Relaxed structures: Ni3AgN

Biaxial strain was applied to Ni3AgN in the (001) plane. Positive strain is tensile. The atoms and the rest of the lattice relaxed, so that the only stress is the imposed one.

Ni3AgN (Pm-3m), spin-polarized, relaxed in r2SCAN (our DFT code):
{"group": "Pm-3m", "cell": {"a": 3.792}, "sites": [["Ag", "1a", 0, 0, 0], ["N", "1b", 0.5, 0.5, 0.5], ["Ni", "3c", 0, 0.5, 0.5]]}

Ni3AgN (Pm-3m), spin-polarized, relaxed in PBEsol (our DFT code):
{"group": "Pm-3m", "cell": {"a": 3.768}, "sites": [["Ag", "1a", 0, 0, 0], ["N", "1b", 0.5, 0.5, 0.5], ["Ni", "3c", 0, 0.5, 0.5]]}

Ni3AgN (Pm-3m), spin-polarized, relaxed in LDA (VASP):
{"group": "Pm-3m", "cell": {"a": 3.734}, "sites": [["Ag", "1a", 0, 0, 0], ["N", "1b", 0.5, 0.5, 0.5], ["Ni", "3c", 0, 0.5, 0.5]]}

Ni3AgN (Pm-3m), spin-polarized, relaxed in TM (VASP):
{"group": "Pm-3m", "cell": {"a": 3.781}, "sites": [["Ag", "1a", 0, 0, 0], ["N", "1b", 0.5, 0.5, 0.5], ["Ni", "3c", 0, 0.5, 0.5]]}

Ni3AgN (Pm-3m), spin-polarized, relaxed in HSE06 (our DFT code):
{"group": "Pm-3m", "cell": {"a": 3.839}, "sites": [["Ag", "1a", 0, 0, 0], ["N", "1b", 0.5, 0.5, 0.5], ["Ni", "3c", 0, 0.5, 0.5]]}

Ni3AgN (Pm-3m), -3% biaxial strain in the (001) plane, spin-polarized, relaxed in r2SCAN (our DFT code):
{"group": "P4/mmm", "cell": {"a": 3.678, "c": 3.9}, "sites": [["Ag", "1a", 0, 0, 0], ["N", "1d", 0.5, 0.5, 0.5], ["Ni", "1c", 0.5, 0.5, 0], ["Ni", "2e", 0, 0.5, 0.5]]}

Ni3AgN (Pm-3m), -3% biaxial strain in the (001) plane, spin-polarized, relaxed in PBEsol (our DFT code):
{"group": "P4/mmm", "cell": {"a": 3.655, "c": 3.874}, "sites": [["Ag", "1a", 0, 0, 0], ["N", "1d", 0.5, 0.5, 0.5], ["Ni", "1c", 0.5, 0.5, 0], ["Ni", "2e", 0, 0.5, 0.5]]}

Ni3AgN (Pm-3m), -3% biaxial strain in the (001) plane, spin-polarized, relaxed in LDA (VASP):
{"group": "P4/mmm", "cell": {"a": 3.622, "c": 3.838}, "sites": [["Ag", "1a", 0, 0, 0], ["N", "1d", 0.5, 0.5, 0.5], ["Ni", "1c", 0.5, 0.5, 0], ["Ni", "2e", 0, 0.5, 0.5]]}

Ni3AgN (Pm-3m), -3% biaxial strain in the (001) plane, spin-polarized, relaxed in TM (VASP):
{"group": "P4/mmm", "cell": {"a": 3.667, "c": 3.883}, "sites": [["Ag", "1a", 0, 0, 0], ["N", "1d", 0.5, 0.5, 0.5], ["Ni", "1c", 0.5, 0.5, 0], ["Ni", "2e", 0, 0.5, 0.5]]}

Ni3AgN (Pm-3m), -3% biaxial strain in the (001) plane, spin-polarized, relaxed in HSE06 (our DFT code):
{"group": "P4/mmm", "cell": {"a": 3.724, "c": 3.976}, "sites": [["Ag", "1a", 0, 0, 0], ["N", "1d", 0.5, 0.5, 0.5], ["Ni", "1c", 0.5, 0.5, 0], ["Ni", "2e", 0, 0.5, 0.5]]}

Ni3AgN (Pm-3m), -1.5% biaxial strain in the (001) plane, spin-polarized, relaxed in r2SCAN (our DFT code):
{"group": "P4/mmm", "cell": {"a": 3.735, "c": 3.844}, "sites": [["Ag", "1a", 0, 0, 0], ["N", "1d", 0.5, 0.5, 0.5], ["Ni", "1c", 0.5, 0.5, 0], ["Ni", "2e", 0, 0.5, 0.5]]}

Ni3AgN (Pm-3m), -1.5% biaxial strain in the (001) plane, spin-polarized, relaxed in PBEsol (our DFT code):
{"group": "P4/mmm", "cell": {"a": 3.712, "c": 3.82}, "sites": [["Ag", "1a", 0, 0, 0], ["N", "1d", 0.5, 0.5, 0.5], ["Ni", "1c", 0.5, 0.5, 0], ["Ni", "2e", 0, 0.5, 0.5]]}

Ni3AgN (Pm-3m), -1.5% biaxial strain in the (001) plane, spin-polarized, relaxed in LDA (VASP):
{"group": "P4/mmm", "cell": {"a": 3.678, "c": 3.784}, "sites": [["Ag", "1a", 0, 0, 0], ["N", "1d", 0.5, 0.5, 0.5], ["Ni", "1c", 0.5, 0.5, 0], ["Ni", "2e", 0, 0.5, 0.5]]}

Ni3AgN (Pm-3m), -1.5% biaxial strain in the (001) plane, spin-polarized, relaxed in TM (VASP):
{"group": "P4/mmm", "cell": {"a": 3.724, "c": 3.831}, "sites": [["Ag", "1a", 0, 0, 0], ["N", "1d", 0.5, 0.5, 0.5], ["Ni", "1c", 0.5, 0.5, 0], ["Ni", "2e", 0, 0.5, 0.5]]}

Ni3AgN (Pm-3m), -1.5% biaxial strain in the (001) plane, spin-polarized, relaxed in HSE06 (our DFT code):
{"group": "P4/mmm", "cell": {"a": 3.782, "c": 3.892}, "sites": [["Ag", "1a", 0, 0, 0], ["N", "1d", 0.5, 0.5, 0.5], ["Ni", "1c", 0.5, 0.5, 0], ["Ni", "2e", 0, 0.5, 0.5]]}

Ni3AgN (Pm-3m), +1.5% biaxial strain in the (001) plane, spin-polarized, relaxed in r2SCAN (our DFT code):
{"group": "P4/mmm", "cell": {"a": 3.849, "c": 3.742}, "sites": [["Ag", "1a", 0, 0, 0], ["N", "1d", 0.5, 0.5, 0.5], ["Ni", "1c", 0.5, 0.5, 0], ["Ni", "2e", 0, 0.5, 0.5]]}

Ni3AgN (Pm-3m), +1.5% biaxial strain in the (001) plane, spin-polarized, relaxed in PBEsol (our DFT code):
{"group": "P4/mmm", "cell": {"a": 3.825, "c": 3.72}, "sites": [["Ag", "1a", 0, 0, 0], ["N", "1d", 0.5, 0.5, 0.5], ["Ni", "1c", 0.5, 0.5, 0], ["Ni", "2e", 0, 0.5, 0.5]]}

Ni3AgN (Pm-3m), +1.5% biaxial strain in the (001) plane, spin-polarized, relaxed in LDA (VASP):
{"group": "P4/mmm", "cell": {"a": 3.79, "c": 3.686}, "sites": [["Ag", "1a", 0, 0, 0], ["N", "1d", 0.5, 0.5, 0.5], ["Ni", "1c", 0.5, 0.5, 0], ["Ni", "2e", 0, 0.5, 0.5]]}

Ni3AgN (Pm-3m), +1.5% biaxial strain in the (001) plane, spin-polarized, relaxed in TM (VASP):
{"group": "P4/mmm", "cell": {"a": 3.838, "c": 3.734}, "sites": [["Ag", "1a", 0, 0, 0], ["N", "1d", 0.5, 0.5, 0.5], ["Ni", "1c", 0.5, 0.5, 0], ["Ni", "2e", 0, 0.5, 0.5]]}

Ni3AgN (Pm-3m), +1.5% biaxial strain in the (001) plane, spin-polarized, relaxed in HSE06 (our DFT code):
{"group": "P4/mmm", "cell": {"a": 3.897, "c": 3.783}, "sites": [["Ag", "1a", 0, 0, 0], ["N", "1d", 0.5, 0.5, 0.5], ["Ni", "1c", 0.5, 0.5, 0], ["Ni", "2e", 0, 0.5, 0.5]]}

Ni3AgN (Pm-3m), +3% biaxial strain in the (001) plane, spin-polarized, relaxed in r2SCAN (our DFT code):
{"group": "P4/mmm", "cell": {"a": 3.906, "c": 3.696}, "sites": [["Ag", "1a", 0, 0, 0], ["N", "1d", 0.5, 0.5, 0.5], ["Ni", "1c", 0.5, 0.5, 0], ["Ni", "2e", 0, 0.5, 0.5]]}

Ni3AgN (Pm-3m), +3% biaxial strain in the (001) plane, spin-polarized, relaxed in PBEsol (our DFT code):
{"group": "P4/mmm", "cell": {"a": 3.881, "c": 3.674}, "sites": [["Ag", "1a", 0, 0, 0], ["N", "1d", 0.5, 0.5, 0.5], ["Ni", "1c", 0.5, 0.5, 0], ["Ni", "2e", 0, 0.5, 0.5]]}

Ni3AgN (Pm-3m), +3% biaxial strain in the (001) plane, spin-polarized, relaxed in LDA (VASP):
{"group": "P4/mmm", "cell": {"a": 3.846, "c": 3.641}, "sites": [["Ag", "1a", 0, 0, 0], ["N", "1d", 0.5, 0.5, 0.5], ["Ni", "1c", 0.5, 0.5, 0], ["Ni", "2e", 0, 0.5, 0.5]]}

Ni3AgN (Pm-3m), +3% biaxial strain in the (001) plane, spin-polarized, relaxed in TM (VASP):
{"group": "P4/mmm", "cell": {"a": 3.894, "c": 3.692}, "sites": [["Ag", "1a", 0, 0, 0], ["N", "1d", 0.5, 0.5, 0.5], ["Ni", "1c", 0.5, 0.5, 0], ["Ni", "2e", 0, 0.5, 0.5]]}

Ni3AgN (Pm-3m), +3% biaxial strain in the (001) plane, spin-polarized, relaxed in HSE06 (our DFT code) (doubtful):
{"group": "P4/mmm", "cell": {"a": 3.954, "c": 3.721}, "sites": [["Ag", "1a", 0, 0, 0], ["N", "1d", 0.5, 0.5, 0.5], ["Ni", "1c", 0.5, 0.5, 0], ["Ni", "2e", 0, 0.5, 0.5]]}

Ni3AgN (Pm-3m), +3% biaxial strain in the (001) plane, other dimensions held, spin-polarized, relaxed in r2SCAN (our DFT code):
{"group": "P4/mmm", "cell": {"a": 3.906, "c": 3.792}, "sites": [["Ag", "1a", 0, 0, 0], ["N", "1d", 0.5, 0.5, 0.5], ["Ni", "1c", 0.5, 0.5, 0], ["Ni", "2e", 0, 0.5, 0.5]]}

Ni3AgN (Pm-3m), +3% biaxial strain in the (001) plane, other dimensions held, spin-polarized, relaxed in PBEsol (our DFT code):
{"group": "P4/mmm", "cell": {"a": 3.881, "c": 3.768}, "sites": [["Ag", "1a", 0, 0, 0], ["N", "1d", 0.5, 0.5, 0.5], ["Ni", "1c", 0.5, 0.5, 0], ["Ni", "2e", 0, 0.5, 0.5]]}

Ni3AgN (Pm-3m), +3% biaxial strain in the (001) plane, other dimensions held, spin-polarized, relaxed in LDA (VASP) (doubtful):
{"group": "P4/mmm", "cell": {"a": 3.846, "c": 3.734}, "sites": [["Ag", "1a", 0, 0, 0], ["N", "1d", 0.5, 0.5, 0.5], ["Ni", "1c", 0.5, 0.5, 0], ["Ni", "2e", 0, 0.5, 0.5]]}

Ni3AgN (Pm-3m), +3% biaxial strain in the (001) plane, other dimensions held, spin-polarized, relaxed in TM (VASP):
{"group": "P4/mmm", "cell": {"a": 3.894, "c": 3.781}, "sites": [["Ag", "1a", 0, 0, 0], ["N", "1d", 0.5, 0.5, 0.5], ["Ni", "1c", 0.5, 0.5, 0], ["Ni", "2e", 0, 0.5, 0.5]]}

Ni3AgN (Pm-3m), +3% biaxial strain in the (001) plane, other dimensions held, spin-polarized, relaxed in HSE06 (our DFT code):
{"group": "P4/mmm", "cell": {"a": 3.954, "c": 3.839}, "sites": [["Ag", "1a", 0, 0, 0], ["N", "1d", 0.5, 0.5, 0.5], ["Ni", "1c", 0.5, 0.5, 0], ["Ni", "2e", 0, 0.5, 0.5]]}
